Relaxed surfaces of Si24V24As22TeSb (P4mm)

Miller indices refer to the conventional cell with roughly a = 6.8 Å, c = 22.5 Å. A slab's termination, or an adsorbate's site, needn't be the most stable one. Unless it was free, the lattice is the bulk crystal's, which may come from another functional.

A (001) slab (22 As, 1 Sb, 24 Si, 1 Te and 24 V atoms), relaxed in RPBE with the first 32 atoms held:
72
Lattice="6.8804 0 0 0 6.8804 0 0 0 35.5027" pbc="T T F"
Te 0 0 5.767
Sb 3.44 3.44 5.786
As 3.44 0 6.279
As 0 3.44 6.279
V 1.715 1.715 7.175
V 5.165 1.715 7.175
V 1.715 5.165 7.175
V 5.165 5.165 7.175
Si 3.44 1.722 9.043
Si 1.722 3.44 9.043
Si 5.159 3.44 9.043
Si 3.44 5.159 9.043
Si 1.72 0 9.054
Si 5.16 0 9.054
Si 0 1.72 9.054
Si 0 5.16 9.054
V 3.44 3.44 10.948
V 0 0 10.955
V 3.44 0 10.955
V 0 3.44 10.955
As 1.721 1.721 11.957
As 5.16 1.721 11.957
As 1.721 5.16 11.957
As 5.16 5.16 11.957
As 0 0 13.672
As 3.44 0 13.673
As 0 3.44 13.673
As 3.44 3.44 13.67
V 1.72 1.72 14.672
V 5.16 1.72 14.672
V 1.72 5.16 14.672
V 5.16 5.16 14.672
Si 1.72 0 16.574
Si 5.16 0 16.574
Si 0 1.72 16.574
Si 3.44 1.72 16.574
Si 1.72 3.44 16.574
Si 5.16 3.44 16.574
Si 0 5.16 16.574
Si 3.44 5.16 16.574
V 0 0 18.474
V 3.44 0 18.474
V 0 3.44 18.474
V 3.44 3.44 18.474
As 1.72 1.72 19.479
As 5.16 1.72 19.479
As 1.72 5.16 19.479
As 5.16 5.16 19.479
As 0 0 21.203
As 3.44 0 21.203
As 0 3.44 21.203
As 3.44 3.44 21.202
V 1.72 1.72 22.2
V 5.16 1.72 22.2
V 1.72 5.16 22.2
V 5.16 5.16 22.2
Si 1.72 0 24.106
Si 5.16 0 24.106
Si 0 1.72 24.106
Si 3.44 1.72 24.106
Si 1.72 3.44 24.106
Si 5.16 3.44 24.106
Si 0 5.16 24.106
Si 3.44 5.16 24.106
V 0 0 25.98
V 3.44 0 25.98
V 0 3.44 25.98
V 3.44 3.44 25.98
As 1.72 1.72 26.97
As 5.16 1.72 26.97
As 1.72 5.16 26.97
As 5.16 5.16 26.97

A (001) slab with H added as an adsorbate (22 As, 1 H, 1 Sb, 24 Si, 1 Te and 24 V atoms), relaxed in RPBE with the first 40 atoms held:
73
Lattice="6.8804 0 0 0 6.8804 0 0 0 35.5027" pbc="T T F"
As 1.72 1.72 6.037
As 5.16 1.72 6.037
As 1.72 5.16 6.037
As 5.16 5.16 6.037
V 0 0 7.027
V 3.44 0 7.028
V 0 3.44 7.028
V 3.44 3.44 7.028
Si 1.72 0 8.903
Si 5.16 0 8.903
Si 0 1.72 8.903
Si 3.44 1.72 8.904
Si 1.72 3.44 8.904
Si 5.161 3.44 8.904
Si 0 5.16 8.903
Si 3.44 5.161 8.904
V 1.718 1.718 10.809
V 5.162 1.718 10.809
V 1.718 5.162 10.809
V 5.162 5.162 10.809
As 0 0 11.813
As 3.44 0 11.814
As 0 3.44 11.814
As 3.44 3.44 11.812
As 1.72 1.72 13.526
As 5.16 1.72 13.526
As 1.72 5.16 13.526
As 5.16 5.16 13.526
V 0 0 14.526
V 3.44 0 14.527
V 0 3.44 14.527
V 3.44 3.44 14.526
Si 1.72 0 16.429
Si 5.16 0 16.429
Si 0 1.72 16.429
Si 3.44 1.72 16.429
Si 1.72 3.44 16.429
Si 5.16 3.44 16.429
Si 0 5.16 16.429
Si 3.44 5.16 16.429
V 1.72 1.72 18.33
V 5.16 1.72 18.33
V 1.72 5.16 18.33
V 5.16 5.16 18.33
As 0 0 19.337
As 3.44 0 19.339
As 0 3.44 19.337
As 3.44 3.44 19.34
As 1.72 1.722 21.051
As 5.161 1.722 21.051
As 1.72 5.159 21.051
As 5.161 5.159 21.051
V 0 0 22.045
V 3.44 0 22.046
V 0 3.44 22.054
V 3.44 3.44 22.052
Si 1.72 0 23.954
Si 5.16 0 23.954
Si 0 1.718 23.956
Si 3.44 1.723 23.965
Si 1.721 3.44 23.967
Si 5.16 3.44 23.967
Si 0 5.162 23.956
Si 3.44 5.158 23.965
V 1.706 1.72 25.833
V 5.175 1.72 25.833
V 1.706 5.161 25.833
V 5.175 5.161 25.833
As 3.44 0 26.837
As 0 3.44 26.767
Te 0 0 27.283
Sb 3.44 3.44 27.256
H 3.44 0 28.373

A (001) slab with H added as an adsorbate (22 As, 1 H, 1 Sb, 24 Si, 1 Te and 24 V atoms), relaxed in RPBE with the first 32 atoms held:
73
Lattice="6.8804 0 0 0 6.8804 0 0 0 35.5027" pbc="T T F"
Te 0 0 5.767
Sb 3.44 3.44 5.786
As 3.44 0 6.279
As 0 3.44 6.279
V 1.715 1.715 7.175
V 5.165 1.715 7.175
V 1.715 5.165 7.175
V 5.165 5.165 7.175
Si 3.44 1.722 9.043
Si 1.722 3.44 9.043
Si 5.159 3.44 9.043
Si 3.44 5.159 9.043
Si 1.72 0 9.054
Si 5.16 0 9.054
Si 0 1.72 9.054
Si 0 5.16 9.054
V 3.44 3.44 10.948
V 0 0 10.955
V 3.44 0 10.955
V 0 3.44 10.955
As 1.721 1.721 11.957
As 5.16 1.721 11.957
As 1.721 5.16 11.957
As 5.16 5.16 11.957
As 0 0 13.672
As 3.44 0 13.673
As 0 3.44 13.673
As 3.44 3.44 13.67
V 1.72 1.72 14.672
V 5.16 1.72 14.672
V 1.72 5.16 14.672
V 5.16 5.16 14.672
Si 1.72 0 16.574
Si 5.16 0 16.575
Si 0 1.72 16.574
Si 3.44 1.72 16.575
Si 1.72 3.44 16.575
Si 5.16 3.44 16.574
Si 0 5.16 16.575
Si 3.44 5.16 16.574
V 0.001 0.001 18.476
V 3.441 3.441 18.476
V 6.879 3.44 18.476
V 3.44 6.879 18.476
As 1.721 1.721 19.483
As 5.159 1.719 19.484
As 1.719 5.159 19.484
As 5.161 5.161 19.483
As 0.001 0.001 21.195
As 3.442 3.442 21.195
As 6.879 3.439 21.195
As 3.439 6.879 21.195
V 1.722 1.722 22.189
V 5.159 1.719 22.197
V 1.719 5.159 22.197
V 5.162 5.162 22.2
Si 5.16 0.002 24.104
Si 3.442 1.72 24.097
Si 6.878 1.72 24.093
Si 1.72 3.442 24.097
Si 5.16 3.438 24.101
Si 0.002 5.16 24.104
Si 3.438 5.16 24.101
Si 1.72 6.878 24.093
V 3.453 3.453 25.987
V 6.868 3.451 25.987
V 3.451 6.868 25.987
V 6.87 6.87 25.986
As 1.721 1.721 26.968
As 5.16 1.72 26.998
As 1.72 5.16 26.998
As 5.161 5.161 26.989
H 1.722 1.722 28.503

A (001) slab with OH added as an adsorbate (22 As, 1 H, 1 O, 1 Sb, 24 Si, 1 Te and 24 V atoms), relaxed in RPBE with the first 40 atoms held:
74
Lattice="6.8804 0 0 0 6.8804 0 0 0 35.5027" pbc="T T F"
As 1.72 1.72 6.037
As 5.16 1.72 6.037
As 1.72 5.16 6.037
As 5.16 5.16 6.037
V 0 0 7.027
V 3.44 0 7.028
V 0 3.44 7.028
V 3.44 3.44 7.028
Si 1.72 0 8.903
Si 5.16 0 8.903
Si 0 1.72 8.903
Si 3.44 1.72 8.904
Si 1.72 3.44 8.904
Si 5.161 3.44 8.904
Si 0 5.16 8.903
Si 3.44 5.161 8.904
V 1.718 1.718 10.809
V 5.162 1.718 10.809
V 1.718 5.162 10.809
V 5.162 5.162 10.809
As 0 0 11.813
As 3.44 0 11.814
As 0 3.44 11.814
As 3.44 3.44 11.812
As 1.72 1.72 13.526
As 5.16 1.72 13.526
As 1.72 5.16 13.526
As 5.16 5.16 13.526
V 0 0 14.526
V 3.44 0 14.527
V 0 3.44 14.527
V 3.44 3.44 14.526
Si 1.72 0 16.429
Si 5.16 0 16.429
Si 0 1.72 16.429
Si 3.44 1.72 16.429
Si 1.72 3.44 16.429
Si 5.16 3.44 16.429
Si 0 5.16 16.429
Si 3.44 5.16 16.429
V 1.721 1.72 18.33
V 5.16 1.72 18.33
V 1.721 5.16 18.33
V 5.16 5.16 18.33
As 0 0 19.336
As 3.44 0 19.337
As 0 3.44 19.338
As 3.44 3.44 19.34
As 5.16 1.72 21.05
As 5.159 5.159 21.05
As 1.721 1.719 21.05
As 1.722 5.159 21.05
V 0 3.439 22.045
V -0.001 6.879 22.045
V 3.44 3.439 22.052
V 3.441 6.879 22.054
Si 0 1.72 23.952
Si 3.441 1.719 23.965
Si 1.722 3.439 23.966
Si 5.159 3.439 23.964
Si 0 5.158 23.952
Si 3.441 5.158 23.964
Si 1.718 6.879 23.954
Si 5.163 6.879 23.955
V 1.721 1.7 25.83
V 5.16 1.704 25.831
V 1.722 5.176 25.83
V 5.159 5.173 25.831
As 0.002 3.438 26.785
As 3.441 6.879 26.788
Sb 3.446 3.438 27.25
Te 0 6.879 27.276
O 6.782 3.437 28.641
H 0.816 3.445 28.983

A (001) slab with OH added as an adsorbate (22 As, 1 H, 1 O, 1 Sb, 24 Si, 1 Te and 24 V atoms), relaxed in RPBE with the first 32 atoms held:
74
Lattice="6.8804 0 0 0 6.8804 0 0 0 35.5027" pbc="T T F"
Te 0 0 5.767
Sb 3.44 3.44 5.786
As 3.44 0 6.279
As 0 3.44 6.279
V 1.715 1.715 7.175
V 5.165 1.715 7.175
V 1.715 5.165 7.175
V 5.165 5.165 7.175
Si 3.44 1.722 9.043
Si 1.722 3.44 9.043
Si 5.159 3.44 9.043
Si 3.44 5.159 9.043
Si 1.72 0 9.054
Si 5.16 0 9.054
Si 0 1.72 9.054
Si 0 5.16 9.054
V 3.44 3.44 10.948
V 0 0 10.955
V 3.44 0 10.955
V 0 3.44 10.955
As 1.721 1.721 11.957
As 5.16 1.721 11.957
As 1.721 5.16 11.957
As 5.16 5.16 11.957
As 0 0 13.672
As 3.44 0 13.673
As 0 3.44 13.673
As 3.44 3.44 13.67
V 1.72 1.72 14.672
V 5.16 1.72 14.672
V 1.72 5.16 14.672
V 5.16 5.16 14.672
Si 1.72 0 16.574
Si 5.16 0 16.574
Si 0 1.72 16.574
Si 3.44 1.72 16.574
Si 1.72 3.44 16.574
Si 5.16 3.44 16.574
Si 0 5.16 16.574
Si 3.44 5.16 16.574
V 0 0 18.475
V 3.44 0 18.475
V 0 3.44 18.475
V 3.44 3.44 18.475
As 1.72 1.72 19.482
As 5.16 1.72 19.483
As 1.72 5.16 19.483
As 5.16 5.16 19.481
As 0 -0.001 21.195
As 3.44 -0.001 21.196
As 0 3.441 21.195
As 3.44 3.441 21.196
V 1.719 1.72 22.189
V 5.16 1.72 22.195
V 1.719 5.16 22.198
V 5.16 5.16 22.201
Si 1.72 0 24.097
Si 5.16 0.003 24.101
Si 3.441 1.72 24.096
Si 6.878 1.72 24.096
Si 1.719 3.441 24.097
Si 5.16 3.438 24.101
Si 0.002 5.16 24.104
Si 3.437 5.16 24.103
V 3.454 3.452 25.983
V 6.865 3.451 25.987
V 3.455 6.869 25.982
V 6.865 6.87 25.987
As 1.722 1.72 26.92
As 5.155 1.72 27.028
As 1.719 5.16 27.007
As 5.159 5.16 26.995
O 1.644 1.716 28.768
H 2.559 1.709 29.105
